Relaxed structures from a DFT study of the gas-phase silylation MoO2Cl2 + Si2H6 → MoO2(SiH3)Cl + SiH3Cl

They can include metastable forms and fragments. Learned potentials proposed many of the starting structures.

A free molecule (1 Cl, 3 H, 1 Mo, 2 O and 1 Si atoms, singlet), relaxed in ωB97X-D3(BJ):
8
pbc="F F F"
Mo 0.545 0.861 -0.776
Cl -0.962 2.488 -1.144
O 1.911 1.286 0.077
O 0.977 -0.069 -2.088
Si -0.469 -0.899 0.766
H -1.686 -1.447 0.114
H 0.52 -1.978 1.004
H -0.837 -0.242 2.047
